Relaxed crystal structures

HgAsP (R3m), relaxed in r2SCAN+rVV10:
{"group": "R3m", "cell": {"a": 3.413, "c": 22.104}, "sites": [["Hg", "3a", 0, 0, 0], ["As", "3a", 0, 0, 0.1948], ["P", "3a", 0, 0, 0.4689]]}

LaAsP4 (P21/m), relaxed in r2SCAN+D4:
{"group": "P2_1/m", "cell": {"a": 5.079, "b": 9.841, "c": 5.585, "beta": 102.72}, "sites": [["La", "2e", 0.0059, 0.25, 0.1462], ["As", "2e", 0.7117, 0.25, 0.5884], ["P", "4f", 0.2958, 0.0276, 0.8977], ["P", "4f", 0.3787, 0.0841, 0.5491]]}

MgGeAsP (I212121), relaxed in r2SCAN+rVV10:
{"group": "I2_12_12_1", "cell": {"a": 5.81, "b": 5.89, "c": 10.801}, "sites": [["Mg", "4c", 0, 0.25, 0.1167], ["Ge", "4c", 0, 0.25, 0.622], ["As", "4a", 0.2709, 0, 0.25], ["P", "4b", 0.25, 0.5339, 0]]}
